Relaxed crystal structures

Ag2HgSnTe2Se2 (C2), relaxed in r2SCAN+rVV10:
{"group": "C2", "cell": {"a": 8.86, "b": 12.277, "c": 6.369, "beta": 135.41}, "sites": [["Ag", "2a", 0, 0, 0], ["Sn", "2a", 0, 0.4934, 0], ["Ag", "2b", 0, 0.7145, 0.5], ["Hg", "2b", 0, 0.2425, 0.5], ["Se", "4c", 0.2552, 0.1113, -0.0086], ["Te", "4c", 0.7327, 0.364, 0.4933]]}
